Relaxed crystal structures

PbThF6 (P-6m2), relaxed in r2SCAN:
{"group": "P-6m2", "cell": {"a": 4.173, "c": 7.533}, "sites": [["Th", "1c", "1/3", "2/3", 0], ["Pb", "1f", "2/3", "1/3", 0.5], ["F", "1a", 0, 0, 0], ["F", "1b", 0, 0, 0.5], ["F", "2h", "1/3", "2/3", 0.2918], ["F", "2i", "2/3", "1/3", 0.1521]]}

Pb2HgF6 (Immm), relaxed in r2SCAN:
{"group": "Immm", "cell": {"a": 4.129, "b": 12.22, "c": 5.779}, "sites": [["Hg", "2a", 0, 0, 0], ["Pb", "4g", 0, 0.3372, 0], ["F", "4j", 0.5, 0, 0.2406], ["F", "8l", 0, 0.1577, 0.2432]]}

PbHgF4 (Fddd), relaxed in r2SCAN:
{"group": "Fddd", "origin": 1, "cell": {"a": 7.974, "b": 8.303, "c": 11.394}, "sites": [["Hg", "8a", 0, 0, 0], ["Pb", "8b", 0, 0, 0.5], ["F", "32h", 0.2353, -0.001, 0.124]]}
